Relaxed structures from a DFT study of H at the Σ13 (31-40)[0001] symmetric tilt grain boundary in hcp Ru

They can include metastable forms and reference structures, such as a clean host or a free molecule. Learned potentials proposed many of the starting structures, and made any amorphous part.

A periodic cell (HRu144), relaxed in r2SCAN with the first 24 atoms held:
145
Lattice="8.5247 0 0 4.2623 9.7498 0 0 0 23.9904" pbc="T T T"
Ru 3.197 2.252 0.565
Ru 7.459 2.252 0.565
Ru 5.328 8.077 0.669
Ru 9.591 8.077 0.669
Ru 7.459 9.561 0.87
Ru 11.722 9.561 0.87
Ru 5.328 5.434 0.982
Ru 9.591 5.434 0.982
Ru 3.197 6.902 1.822
Ru 7.459 6.902 1.822
Ru 5.328 2.799 1.96
Ru 9.591 2.799 1.96
Ru 5.328 7.674 22.031
Ru 9.591 7.674 22.031
Ru 3.197 2.027 22.169
Ru 7.459 2.027 22.169
Ru 1.066 0.559 23.008
Ru 5.328 0.559 23.008
Ru 3.197 4.686 23.12
Ru 7.459 4.686 23.12
Ru 5.328 3.202 23.321
Ru 9.591 3.202 23.321
Ru 3.197 7.127 23.426
Ru 7.459 7.127 23.426
Ru 3.197 4.313 2.215
Ru 7.459 4.313 2.215
Ru 1.065 0.191 2.479
Ru 5.328 0.191 2.48
Ru 3.198 1.635 3.038
Ru 7.459 1.635 3.038
Ru 5.328 7.286 3.234
Ru 9.59 7.286 3.233
Ru 7.459 8.793 3.575
Ru 11.722 8.793 3.576
Ru 5.329 4.683 3.743
Ru 9.591 4.683 3.742
Ru 3.197 6.15 4.317
Ru 7.46 6.15 4.317
Ru 1.066 2.049 4.525
Ru 5.328 2.048 4.527
Ru 3.197 3.552 4.858
Ru 7.459 3.552 4.858
Ru 5.329 9.187 5.075
Ru 9.591 9.187 5.075
Ru 3.196 0.92 5.617
Ru 7.459 0.921 5.618
Ru 5.327 6.551 5.813
Ru 9.59 6.552 5.814
Ru 7.46 8.059 6.173
Ru 11.722 8.058 6.174
Ru 5.329 3.942 6.369
Ru 9.591 3.942 6.369
Ru 3.198 5.425 6.912
Ru 7.459 5.425 6.911
Ru 1.065 1.311 7.129
Ru 5.327 1.312 7.127
Ru 3.198 2.815 7.459
Ru 7.46 2.816 7.46
Ru 5.327 8.464 7.67
Ru 9.591 8.461 7.671
Ru 3.203 0.183 8.239
Ru 7.452 0.183 8.234
Ru 5.328 5.819 8.412
Ru 9.591 5.819 8.411
Ru 7.457 7.326 8.752
Ru 11.721 7.329 8.761
Ru 9.591 3.229 8.948
Ru 5.33 3.227 8.952
Ru 3.198 4.67 9.505
Ru 7.461 4.673 9.504
Ru 1.081 0.543 9.732
Ru 5.322 0.548 9.767
Ru 3.198 2.066 10.031
Ru 7.445 2.075 10.027
Ru 5.334 7.699 10.168
Ru 9.577 7.7 10.167
Ru 11.69 9.136 11.012
Ru 7.473 9.172 11.006
Ru 5.334 5.048 11.125
Ru 9.595 5.05 11.128
Ru 3.201 6.523 11.322
Ru 7.463 6.531 11.329
H 8.677 0.752 11.381
Ru 5.316 2.617 11.429
Ru 9.597 2.63 11.434
Ru 5.332 7.481 12.559
Ru 9.601 7.49 12.556
Ru 3.204 1.67 12.671
Ru 7.432 1.683 12.685
Ru 1.081 0.158 12.931
Ru 5.319 0.177 12.881
Ru 3.202 4.313 12.993
Ru 7.464 4.322 12.999
Ru 5.329 2.849 13.822
Ru 9.595 2.85 13.826
Ru 3.2 6.952 13.957
Ru 7.464 6.953 13.957
Ru 5.33 5.437 14.22
Ru 9.593 5.437 14.218
Ru 7.468 9.557 14.493
Ru 11.717 9.557 14.496
Ru 5.33 8.112 15.041
Ru 9.592 8.109 15.039
Ru 3.199 2.461 15.238
Ru 7.461 2.463 15.239
Ru 1.067 0.956 15.578
Ru 5.329 0.956 15.581
Ru 3.199 5.065 15.744
Ru 7.461 5.066 15.744
Ru 5.33 3.595 16.322
Ru 9.592 3.595 16.323
Ru 7.461 7.696 16.531
Ru 11.724 7.696 16.53
Ru 5.329 6.191 16.863
Ru 9.592 6.193 16.861
Ru 3.197 0.558 17.079
Ru 7.461 0.559 17.079
Ru 5.329 8.824 17.621
Ru 9.592 8.824 17.62
Ru 3.198 3.191 17.819
Ru 7.461 3.192 17.82
Ru 1.067 1.686 18.18
Ru 5.329 1.685 18.177
Ru 3.198 5.801 18.373
Ru 7.461 5.801 18.374
Ru 5.33 4.318 18.918
Ru 9.592 4.318 18.918
Ru 7.461 8.431 19.133
Ru 11.723 8.431 19.132
Ru 5.329 6.929 19.462
Ru 9.591 6.929 19.462
Ru 3.198 1.28 19.673
Ru 7.46 1.28 19.673
Ru 5.329 9.561 20.249
Ru 9.592 9.561 20.249
Ru 3.198 3.921 20.418
Ru 7.46 3.921 20.418
Ru 1.066 2.415 20.757
Ru 5.329 2.415 20.757
Ru 3.197 6.514 20.952
Ru 7.46 6.514 20.952
Ru 5.328 5.069 21.512
Ru 9.591 5.069 21.512
Ru 7.46 9.189 21.777
Ru 11.722 9.189 21.777

A periodic cell (HRu144), relaxed in r2SCAN with the first 24 atoms held:
145
Lattice="8.5247 0 0 4.2623 9.7498 0 0 0 23.9904" pbc="T T T"
Ru 3.197 2.252 0.565
Ru 7.459 2.252 0.565
Ru 5.328 8.077 0.669
Ru 9.591 8.077 0.669
Ru 7.459 9.561 0.87
Ru 11.722 9.561 0.87
Ru 5.328 5.434 0.982
Ru 9.591 5.434 0.982
Ru 3.197 6.902 1.822
Ru 7.459 6.902 1.822
Ru 5.328 2.799 1.96
Ru 9.591 2.799 1.96
Ru 5.328 7.674 22.031
Ru 9.591 7.674 22.031
Ru 3.197 2.027 22.169
Ru 7.459 2.027 22.169
Ru 1.066 0.559 23.008
Ru 5.328 0.559 23.008
Ru 3.197 4.686 23.12
Ru 7.459 4.686 23.12
Ru 5.328 3.202 23.321
Ru 9.591 3.202 23.321
Ru 3.197 7.127 23.426
Ru 7.459 7.127 23.426
Ru 3.197 4.313 2.216
Ru 7.459 4.313 2.216
Ru 1.066 0.192 2.48
Ru 5.328 0.192 2.48
Ru 3.198 1.636 3.039
Ru 7.46 1.636 3.039
Ru 5.328 7.287 3.234
Ru 9.591 7.287 3.234
Ru 7.46 8.794 3.575
Ru 11.722 8.794 3.575
Ru 5.329 4.684 3.743
Ru 9.591 4.683 3.743
Ru 3.197 6.152 4.319
Ru 7.46 6.152 4.319
Ru 1.067 2.049 4.529
Ru 5.328 2.05 4.529
Ru 3.198 3.553 4.859
Ru 7.46 3.553 4.859
Ru 5.33 9.188 5.075
Ru 9.592 9.189 5.075
Ru 3.197 0.921 5.62
Ru 7.46 0.922 5.619
Ru 5.328 6.556 5.817
Ru 9.591 6.555 5.816
Ru 7.461 8.061 6.175
Ru 11.723 8.061 6.174
Ru 5.33 3.945 6.371
Ru 9.592 3.945 6.371
Ru 3.198 5.427 6.915
Ru 7.46 5.428 6.915
Ru 1.068 1.315 7.131
Ru 5.329 1.315 7.13
Ru 3.199 2.817 7.461
Ru 7.461 2.817 7.461
Ru 5.329 8.466 7.672
Ru 9.593 8.465 7.672
Ru 3.199 0.184 8.248
Ru 7.461 0.187 8.243
Ru 5.329 5.823 8.414
Ru 9.592 5.823 8.414
Ru 7.46 7.329 8.754
Ru 11.722 7.331 8.758
Ru 9.593 3.228 8.949
Ru 5.328 3.229 8.951
Ru 3.197 4.675 9.515
Ru 7.46 4.674 9.508
Ru 1.071 0.555 9.776
Ru 5.329 0.557 9.773
Ru 3.199 2.068 10.034
Ru 7.463 2.07 10.031
Ru 5.332 7.712 10.168
Ru 9.586 7.709 10.165
Ru 7.47 9.18 11.019
Ru 11.736 9.191 10.999
Ru 5.329 5.059 11.128
Ru 9.589 5.064 11.127
Ru 3.202 6.528 11.324
Ru 7.453 6.535 11.321
Ru 5.331 2.623 11.427
Ru 9.597 2.627 11.428
Ru 5.341 7.499 12.558
Ru 9.559 7.475 12.56
Ru 3.197 1.674 12.664
Ru 7.471 1.7 12.662
Ru 5.33 0.219 12.85
H 11.114 8.731 12.762
Ru 1.073 0.199 12.859
Ru 3.197 4.315 12.983
Ru 7.458 4.32 12.992
Ru 5.329 2.845 13.819
Ru 9.59 2.848 13.821
Ru 3.202 6.944 13.959
Ru 7.453 6.945 13.962
Ru 5.327 5.436 14.217
Ru 9.589 5.435 14.221
Ru 7.457 9.557 14.475
Ru 11.728 9.566 14.491
Ru 5.329 8.108 15.04
Ru 9.581 8.104 15.042
Ru 3.197 2.458 15.233
Ru 7.459 2.458 15.237
Ru 1.067 0.954 15.576
Ru 5.326 0.954 15.577
Ru 3.196 5.063 15.739
Ru 7.457 5.063 15.746
Ru 5.327 3.593 16.318
Ru 9.591 3.593 16.321
Ru 7.459 7.694 16.528
Ru 11.721 7.697 16.527
Ru 5.327 6.194 16.86
Ru 9.591 6.194 16.859
Ru 3.196 0.556 17.074
Ru 7.458 0.559 17.078
Ru 5.329 8.823 17.619
Ru 9.59 8.823 17.62
Ru 3.197 3.189 17.816
Ru 7.459 3.19 17.817
Ru 1.066 1.684 18.175
Ru 5.327 1.684 18.174
Ru 3.197 5.799 18.37
Ru 7.46 5.8 18.371
Ru 5.329 4.317 18.916
Ru 9.591 4.316 18.917
Ru 7.46 8.43 19.132
Ru 11.722 8.43 19.132
Ru 5.327 6.928 19.461
Ru 9.59 6.927 19.461
Ru 3.197 1.278 19.67
Ru 7.459 1.279 19.671
Ru 5.329 9.56 20.248
Ru 9.59 9.56 20.249
Ru 3.197 3.92 20.416
Ru 7.46 3.92 20.417
Ru 1.066 2.414 20.756
Ru 5.328 2.414 20.756
Ru 3.197 6.513 20.951
Ru 7.459 6.513 20.951
Ru 5.328 5.068 21.51
Ru 9.59 5.068 21.511
Ru 7.459 9.189 21.776
Ru 11.722 9.189 21.776

A periodic cell (HRu144), relaxed in r2SCAN with the first 24 atoms held:
145
Lattice="8.5247 0 0 4.2623 9.7498 0 0 0 23.9904" pbc="T T T"
Ru 3.197 2.252 0.565
Ru 7.459 2.252 0.565
Ru 5.328 8.077 0.669
Ru 9.591 8.077 0.669
Ru 7.459 9.561 0.87
Ru 11.722 9.561 0.87
Ru 5.328 5.434 0.982
Ru 9.591 5.434 0.982
Ru 3.197 6.902 1.822
Ru 7.459 6.902 1.822
Ru 5.328 2.799 1.96
Ru 9.591 2.799 1.96
Ru 5.328 7.674 22.031
Ru 9.591 7.674 22.031
Ru 3.197 2.027 22.169
Ru 7.459 2.027 22.169
Ru 1.066 0.559 23.008
Ru 5.328 0.559 23.008
Ru 3.197 4.686 23.12
Ru 7.459 4.686 23.12
Ru 5.328 3.202 23.321
Ru 9.591 3.202 23.321
Ru 3.197 7.127 23.426
Ru 7.459 7.127 23.426
Ru 3.197 4.314 2.214
Ru 7.459 4.314 2.215
Ru 1.066 0.193 2.479
Ru 5.327 0.193 2.479
Ru 3.197 1.637 3.039
Ru 7.459 1.637 3.039
Ru 5.328 7.288 3.233
Ru 9.59 7.288 3.233
Ru 7.459 8.795 3.575
Ru 11.722 8.795 3.573
Ru 5.328 4.684 3.741
Ru 9.591 4.684 3.741
Ru 3.197 6.154 4.317
Ru 7.459 6.153 4.318
Ru 1.066 2.051 4.528
Ru 5.327 2.051 4.528
Ru 3.197 3.554 4.857
Ru 7.459 3.554 4.858
Ru 5.328 9.191 5.074
Ru 9.591 9.191 5.074
Ru 3.196 0.921 5.615
Ru 7.459 0.924 5.617
Ru 5.329 6.559 5.812
Ru 9.588 6.56 5.813
Ru 7.46 8.064 6.174
Ru 11.722 8.064 6.172
Ru 5.329 3.947 6.37
Ru 9.59 3.947 6.37
Ru 3.196 5.436 6.904
Ru 7.459 5.431 6.911
Ru 1.066 1.316 7.129
Ru 5.326 1.316 7.128
Ru 3.196 2.82 7.463
Ru 7.459 2.817 7.459
Ru 5.328 8.466 7.67
Ru 9.589 8.466 7.671
Ru 3.196 0.185 8.249
Ru 7.458 0.188 8.245
Ru 5.332 5.829 8.406
Ru 9.586 5.827 8.41
Ru 7.459 7.332 8.759
Ru 11.721 7.33 8.751
Ru 5.332 3.227 8.947
Ru 9.583 3.228 8.95
Ru 3.207 4.676 9.454
Ru 7.454 4.679 9.502
Ru 1.064 0.558 9.768
Ru 5.327 0.558 9.774
Ru 3.197 2.067 10.029
Ru 7.454 2.072 10.031
Ru 5.328 7.721 10.169
Ru 9.592 7.717 10.172
Ru 7.459 9.185 11.008
Ru 11.719 9.193 10.995
Ru 5.342 5.057 11.121
Ru 9.557 5.051 11.125
H 2.885 4.717 11.34
Ru 7.453 6.544 11.326
Ru 3.212 6.578 11.329
Ru 5.327 2.619 11.433
Ru 9.573 2.602 11.43
Ru 5.335 7.495 12.564
Ru 9.591 7.494 12.562
Ru 3.195 1.658 12.661
Ru 7.457 1.66 12.664
Ru 1.063 0.178 12.871
Ru 5.329 0.177 12.867
Ru 7.461 4.308 12.992
Ru 3.222 4.297 13.071
Ru 5.338 2.829 13.827
Ru 9.586 2.833 13.824
Ru 3.2 6.946 13.966
Ru 7.463 6.944 13.959
Ru 5.339 5.431 14.232
Ru 9.587 5.43 14.229
Ru 7.461 9.55 14.48
Ru 11.723 9.55 14.485
Ru 5.332 8.105 15.042
Ru 9.592 8.104 15.041
Ru 3.199 2.452 15.235
Ru 7.462 2.451 15.239
Ru 1.068 0.948 15.579
Ru 5.328 0.947 15.58
Ru 7.463 5.058 15.748
Ru 3.2 5.066 15.755
Ru 5.33 3.589 16.321
Ru 9.594 3.589 16.321
Ru 7.462 7.691 16.532
Ru 11.724 7.691 16.532
Ru 5.331 6.189 16.864
Ru 9.591 6.189 16.863
Ru 3.198 0.548 17.08
Ru 7.461 0.552 17.078
Ru 5.329 8.819 17.622
Ru 9.593 8.819 17.622
Ru 3.199 3.186 17.818
Ru 7.461 3.186 17.818
Ru 1.068 1.679 18.177
Ru 5.329 1.679 18.176
Ru 3.199 5.798 18.376
Ru 7.461 5.796 18.374
Ru 5.33 4.314 18.918
Ru 9.593 4.314 18.918
Ru 7.461 8.428 19.132
Ru 11.723 8.428 19.135
Ru 5.33 6.925 19.465
Ru 9.591 6.925 19.464
Ru 3.198 1.276 19.673
Ru 7.46 1.277 19.672
Ru 5.329 9.559 20.249
Ru 9.592 9.559 20.249
Ru 3.198 3.919 20.417
Ru 7.461 3.919 20.417
Ru 1.067 2.412 20.757
Ru 5.329 2.412 20.757
Ru 3.198 6.511 20.954
Ru 7.46 6.511 20.953
Ru 5.329 5.067 21.512
Ru 9.591 5.067 21.512
Ru 7.46 9.188 21.777
Ru 11.722 9.189 21.777

A periodic cell (HRu144), relaxed in r2SCAN with the first 24 atoms held:
145
Lattice="8.5247 0 0 4.2623 9.7498 0 0 0 23.9904" pbc="T T T"
Ru 3.197 2.252 0.565
Ru 7.459 2.252 0.565
Ru 5.328 8.077 0.669
Ru 9.591 8.077 0.669
Ru 7.459 9.561 0.87
Ru 11.722 9.561 0.87
Ru 5.328 5.434 0.982
Ru 9.591 5.434 0.982
Ru 3.197 6.902 1.822
Ru 7.459 6.902 1.822
Ru 5.328 2.799 1.96
Ru 9.591 2.799 1.96
Ru 5.328 7.674 22.031
Ru 9.591 7.674 22.031
Ru 3.197 2.027 22.169
Ru 7.459 2.027 22.169
Ru 1.066 0.559 23.008
Ru 5.328 0.559 23.008
Ru 3.197 4.686 23.12
Ru 7.459 4.686 23.12
Ru 5.328 3.202 23.321
Ru 9.591 3.202 23.321
Ru 3.197 7.127 23.426
Ru 7.459 7.127 23.426
Ru 3.197 4.314 2.215
Ru 7.459 4.314 2.215
Ru 1.066 0.193 2.479
Ru 5.328 0.193 2.479
Ru 3.198 1.637 3.038
Ru 7.46 1.638 3.039
Ru 5.328 7.289 3.234
Ru 9.591 7.289 3.234
Ru 7.46 8.795 3.574
Ru 11.722 8.795 3.575
Ru 5.329 4.685 3.742
Ru 9.591 4.686 3.742
Ru 3.198 6.154 4.319
Ru 7.46 6.154 4.319
Ru 1.066 2.053 4.528
Ru 5.329 2.053 4.528
Ru 3.198 3.556 4.857
Ru 7.46 3.556 4.859
Ru 5.33 9.192 5.074
Ru 9.592 9.191 5.074
Ru 3.198 0.926 5.617
Ru 7.46 0.925 5.619
Ru 5.329 6.558 5.815
Ru 9.591 6.558 5.815
Ru 7.461 8.065 6.173
Ru 11.723 8.064 6.174
Ru 5.33 3.948 6.371
Ru 9.592 3.948 6.371
Ru 3.198 5.432 6.914
Ru 7.46 5.432 6.915
Ru 1.066 1.319 7.128
Ru 5.33 1.319 7.128
Ru 3.198 2.821 7.461
Ru 7.461 2.821 7.461
Ru 5.33 8.468 7.67
Ru 9.591 8.469 7.671
Ru 3.198 0.192 8.236
Ru 7.461 0.188 8.246
Ru 5.331 5.829 8.414
Ru 9.59 5.83 8.413
Ru 7.461 7.335 8.757
Ru 11.723 7.333 8.754
Ru 5.329 3.235 8.951
Ru 9.591 3.235 8.951
Ru 3.199 4.684 9.508
Ru 7.461 4.68 9.511
Ru 1.064 0.565 9.767
Ru 5.334 0.564 9.769
Ru 3.2 2.075 10.027
Ru 7.461 2.076 10.035
Ru 5.324 7.718 10.166
Ru 9.597 7.719 10.169
Ru 7.462 9.229 10.961
Ru 11.725 9.185 11.009
Ru 5.33 5.063 11.124
Ru 9.592 5.061 11.123
Ru 3.196 6.539 11.32
Ru 7.465 6.535 11.323
Ru 5.329 2.623 11.43
Ru 9.596 2.621 11.429
H 7.319 8.093 12.399
Ru 5.285 7.49 12.565
Ru 9.628 7.492 12.565
Ru 3.199 1.676 12.669
Ru 7.462 1.665 12.662
Ru 1.07 0.198 12.854
Ru 5.326 0.191 12.856
Ru 3.196 4.31 12.986
Ru 7.459 4.313 12.987
Ru 5.33 2.84 13.82
Ru 9.59 2.84 13.82
Ru 3.196 6.94 13.967
Ru 7.464 6.938 13.977
Ru 5.328 5.428 14.22
Ru 9.593 5.427 14.221
Ru 11.722 9.549 14.477
Ru 7.46 9.559 14.499
Ru 5.326 8.106 15.044
Ru 9.593 8.107 15.043
Ru 3.197 2.455 15.234
Ru 7.459 2.453 15.234
Ru 1.063 0.95 15.576
Ru 5.331 0.95 15.576
Ru 3.197 5.058 15.748
Ru 7.46 5.052 15.747
Ru 5.328 3.588 16.32
Ru 9.592 3.588 16.32
Ru 7.46 7.693 16.531
Ru 11.722 7.691 16.531
Ru 5.329 6.189 16.861
Ru 9.59 6.188 16.861
Ru 3.197 0.554 17.075
Ru 7.459 0.552 17.075
Ru 5.328 8.82 17.622
Ru 9.591 8.82 17.622
Ru 3.197 3.186 17.817
Ru 7.46 3.186 17.815
Ru 1.065 1.68 18.175
Ru 5.329 1.681 18.175
Ru 3.198 5.797 18.372
Ru 7.46 5.796 18.372
Ru 5.329 4.314 18.916
Ru 9.592 4.314 18.916
Ru 7.46 8.428 19.134
Ru 11.723 8.428 19.133
Ru 5.329 6.925 19.462
Ru 9.59 6.925 19.462
Ru 3.197 1.276 19.671
Ru 7.46 1.276 19.671
Ru 5.328 9.558 20.249
Ru 9.591 9.558 20.249
Ru 3.198 3.918 20.416
Ru 7.46 3.919 20.416
Ru 1.066 2.412 20.756
Ru 5.329 2.412 20.756
Ru 3.197 6.511 20.952
Ru 7.459 6.511 20.952
Ru 5.328 5.067 21.511
Ru 9.591 5.067 21.511
Ru 7.46 9.189 21.776
Ru 11.722 9.189 21.776

A periodic cell (HRu144), relaxed in r2SCAN with the first 24 atoms held:
145
Lattice="8.5247 0 0 4.2623 9.7498 0 0 0 23.9904" pbc="T T T"
Ru 3.197 2.252 0.565
Ru 7.459 2.252 0.565
Ru 5.328 8.077 0.669
Ru 9.591 8.077 0.669
Ru 7.459 9.561 0.87
Ru 11.722 9.561 0.87
Ru 5.328 5.434 0.982
Ru 9.591 5.434 0.982
Ru 3.197 6.902 1.822
Ru 7.459 6.902 1.822
Ru 5.328 2.799 1.96
Ru 9.591 2.799 1.96
Ru 5.328 7.674 22.031
Ru 9.591 7.674 22.031
Ru 3.197 2.027 22.169
Ru 7.459 2.027 22.169
Ru 1.066 0.559 23.008
Ru 5.328 0.559 23.008
Ru 3.197 4.686 23.12
Ru 7.459 4.686 23.12
Ru 5.328 3.202 23.321
Ru 9.591 3.202 23.321
Ru 3.197 7.127 23.426
Ru 7.459 7.127 23.426
Ru 3.197 4.314 2.214
Ru 7.46 4.314 2.214
Ru 1.066 0.194 2.479
Ru 5.328 0.194 2.479
Ru 3.198 1.639 3.039
Ru 7.46 1.639 3.039
Ru 5.329 7.291 3.232
Ru 9.591 7.291 3.233
Ru 7.461 8.797 3.574
Ru 11.723 8.797 3.574
Ru 5.329 4.687 3.74
Ru 9.592 4.687 3.741
Ru 3.198 6.157 4.317
Ru 7.461 6.157 4.317
Ru 1.067 2.055 4.528
Ru 5.329 2.055 4.528
Ru 3.198 3.558 4.858
Ru 7.461 3.558 4.858
Ru 5.33 9.195 5.073
Ru 9.592 9.195 5.074
Ru 3.198 0.928 5.618
Ru 7.461 0.928 5.617
Ru 5.329 6.563 5.81
Ru 9.592 6.562 5.813
Ru 7.461 8.068 6.173
Ru 11.724 8.068 6.173
Ru 5.33 3.952 6.37
Ru 9.593 3.951 6.371
Ru 3.197 5.435 6.91
Ru 7.461 5.435 6.909
Ru 1.068 1.322 7.13
Ru 5.33 1.32 7.128
Ru 3.2 2.824 7.461
Ru 7.461 2.824 7.461
Ru 5.33 8.473 7.67
Ru 9.593 8.472 7.67
Ru 3.2 0.194 8.248
Ru 7.461 0.194 8.247
Ru 5.33 5.835 8.402
Ru 9.592 5.834 8.409
Ru 7.462 7.339 8.754
Ru 11.725 7.339 8.753
Ru 5.329 3.242 8.952
Ru 9.593 3.238 8.951
Ru 3.192 4.69 9.5
Ru 7.468 4.689 9.496
Ru 1.07 0.567 9.773
Ru 5.332 0.57 9.773
Ru 3.198 2.081 10.034
Ru 7.468 2.082 10.032
Ru 5.331 7.726 10.168
Ru 9.593 7.727 10.169
Ru 7.464 9.196 10.999
Ru 11.725 9.198 10.997
Ru 5.336 5.073 11.053
Ru 9.587 5.07 11.115
Ru 3.186 6.559 11.316
Ru 7.466 6.552 11.32
Ru 5.34 2.6 11.427
Ru 9.598 2.622 11.434
Ru 5.327 7.495 12.558
Ru 9.587 7.491 12.562
Ru 3.193 1.648 12.664
Ru 7.468 1.655 12.662
H 4.996 4.416 12.727
Ru 1.068 0.173 12.863
Ru 5.329 0.18 12.86
Ru 3.139 4.297 12.958
Ru 7.474 4.297 12.981
Ru 5.336 2.795 13.837
Ru 9.579 2.823 13.824
Ru 3.193 6.941 13.956
Ru 7.464 6.941 13.956
Ru 9.586 5.425 14.218
Ru 5.337 5.445 14.252
Ru 7.459 9.542 14.484
Ru 11.722 9.543 14.485
Ru 5.328 8.095 15.038
Ru 9.591 8.096 15.04
Ru 3.194 2.444 15.236
Ru 7.46 2.442 15.243
Ru 1.065 0.938 15.58
Ru 5.328 0.933 15.587
Ru 3.19 5.055 15.748
Ru 7.463 5.055 15.749
Ru 5.327 3.585 16.319
Ru 9.59 3.584 16.319
Ru 7.46 7.685 16.531
Ru 11.721 7.685 16.53
Ru 5.327 6.181 16.864
Ru 9.589 6.183 16.862
Ru 3.195 0.546 17.079
Ru 7.46 0.545 17.08
Ru 5.328 8.815 17.621
Ru 9.59 8.814 17.623
Ru 3.197 3.182 17.816
Ru 7.459 3.182 17.817
Ru 1.065 1.675 18.176
Ru 5.328 1.674 18.177
Ru 3.196 5.791 18.372
Ru 7.46 5.792 18.374
Ru 5.329 4.31 18.917
Ru 9.591 4.31 18.916
Ru 7.459 8.424 19.133
Ru 11.722 8.424 19.133
Ru 5.328 6.921 19.464
Ru 9.59 6.919 19.464
Ru 3.197 1.273 19.672
Ru 7.459 1.273 19.673
Ru 5.328 9.556 20.248
Ru 9.591 9.556 20.248
Ru 3.197 3.917 20.416
Ru 7.459 3.917 20.416
Ru 1.066 2.409 20.757
Ru 5.328 2.409 20.757
Ru 3.197 6.509 20.953
Ru 7.459 6.51 20.954
Ru 5.328 5.066 21.511
Ru 9.59 5.066 21.511
Ru 7.459 9.188 21.776
Ru 11.722 9.188 21.776

A periodic cell (HRu144), relaxed in r2SCAN with the first 24 atoms held:
145
Lattice="8.5247 0 0 4.2623 9.7498 0 0 0 23.9904" pbc="T T T"
Ru 3.197 2.252 0.565
Ru 7.459 2.252 0.565
Ru 5.328 8.077 0.669
Ru 9.591 8.077 0.669
Ru 7.459 9.561 0.87
Ru 11.722 9.561 0.87
Ru 5.328 5.434 0.982
Ru 9.591 5.434 0.982
Ru 3.197 6.902 1.822
Ru 7.459 6.902 1.822
Ru 5.328 2.799 1.96
Ru 9.591 2.799 1.96
Ru 5.328 7.674 22.031
Ru 9.591 7.674 22.031
Ru 3.197 2.027 22.169
Ru 7.459 2.027 22.169
Ru 1.066 0.559 23.008
Ru 5.328 0.559 23.008
Ru 3.197 4.686 23.12
Ru 7.459 4.686 23.12
Ru 5.328 3.202 23.321
Ru 9.591 3.202 23.321
Ru 3.197 7.127 23.426
Ru 7.459 7.127 23.426
Ru 3.197 4.313 2.217
Ru 7.459 4.312 2.218
Ru 1.065 0.191 2.48
Ru 5.329 0.191 2.48
Ru 3.198 1.635 3.039
Ru 7.46 1.636 3.038
Ru 5.329 7.285 3.235
Ru 9.591 7.284 3.234
Ru 7.46 8.792 3.574
Ru 11.722 8.793 3.575
Ru 5.329 4.681 3.744
Ru 9.591 4.681 3.743
Ru 3.198 6.147 4.319
Ru 7.46 6.149 4.32
Ru 1.066 2.045 4.53
Ru 5.328 2.046 4.529
Ru 3.197 3.55 4.858
Ru 7.46 3.551 4.861
Ru 5.332 9.185 5.076
Ru 9.59 9.185 5.075
Ru 3.197 0.919 5.618
Ru 7.458 0.918 5.626
Ru 5.329 6.554 5.817
Ru 9.592 6.553 5.817
Ru 7.462 8.057 6.178
Ru 11.723 8.056 6.171
Ru 5.328 3.944 6.372
Ru 9.592 3.943 6.371
Ru 3.196 5.426 6.92
Ru 7.458 5.424 6.915
Ru 1.075 1.314 7.129
Ru 5.322 1.316 7.127
Ru 3.197 2.814 7.463
Ru 7.46 2.816 7.461
Ru 5.329 8.463 7.672
Ru 9.583 8.461 7.666
Ru 3.194 0.182 8.25
Ru 7.474 0.205 8.2
Ru 5.332 5.814 8.415
Ru 9.587 5.812 8.414
Ru 7.457 7.319 8.75
Ru 3.209 7.308 8.754
Ru 5.329 3.219 8.957
Ru 9.588 3.222 8.955
Ru 3.198 4.665 9.51
Ru 7.46 4.663 9.511
H 10.945 8.927 9.617
Ru 1.069 0.544 9.791
Ru 5.309 0.567 9.794
Ru 3.192 2.06 10.035
Ru 7.465 2.065 10.047
Ru 5.353 7.704 10.176
Ru 9.556 7.688 10.184
Ru 7.457 9.183 11.033
Ru 5.332 5.053 11.135
Ru 9.585 5.055 11.139
Ru 11.77 9.129 11.246
Ru 3.198 6.501 11.329
Ru 7.452 6.536 11.341
Ru 5.33 2.62 11.432
Ru 9.597 2.619 11.431
Ru 5.312 7.49 12.559
Ru 9.596 7.484 12.567
Ru 3.2 1.686 12.671
Ru 7.46 1.692 12.673
Ru 1.089 0.218 12.88
Ru 5.314 0.206 12.88
Ru 3.195 4.323 12.991
Ru 7.457 4.334 12.993
Ru 5.328 2.854 13.824
Ru 9.593 2.854 13.823
Ru 3.196 6.951 13.957
Ru 7.458 6.959 13.961
Ru 5.328 5.443 14.218
Ru 9.589 5.442 14.22
Ru 7.462 9.562 14.482
Ru 11.724 9.563 14.452
Ru 5.327 8.116 15.034
Ru 9.595 8.116 15.036
Ru 3.198 2.462 15.239
Ru 7.46 2.463 15.238
Ru 1.065 0.956 15.573
Ru 5.33 0.956 15.574
Ru 3.197 5.066 15.744
Ru 7.459 5.068 15.743
Ru 5.328 3.598 16.322
Ru 9.591 3.597 16.322
Ru 7.46 7.701 16.528
Ru 11.722 7.7 16.527
Ru 5.328 6.198 16.858
Ru 9.59 6.198 16.859
Ru 3.197 0.559 17.076
Ru 7.46 0.559 17.075
Ru 5.327 8.827 17.619
Ru 9.592 8.826 17.619
Ru 3.197 3.192 17.818
Ru 7.46 3.193 17.816
Ru 1.066 1.686 18.175
Ru 5.329 1.686 18.175
Ru 3.198 5.804 18.37
Ru 7.46 5.803 18.371
Ru 5.329 4.319 18.917
Ru 9.592 4.32 18.917
Ru 7.46 8.433 19.132
Ru 11.723 8.432 19.131
Ru 5.329 6.931 19.461
Ru 9.59 6.931 19.461
Ru 3.197 1.281 19.671
Ru 7.46 1.28 19.669
Ru 5.329 9.562 20.248
Ru 9.591 9.562 20.248
Ru 3.198 3.922 20.417
Ru 7.46 3.922 20.417
Ru 1.066 2.416 20.756
Ru 5.329 2.416 20.756
Ru 3.197 6.514 20.951
Ru 7.459 6.515 20.951
Ru 5.328 5.069 21.511
Ru 9.591 5.069 21.512
Ru 7.46 9.189 21.776
Ru 11.722 9.189 21.776
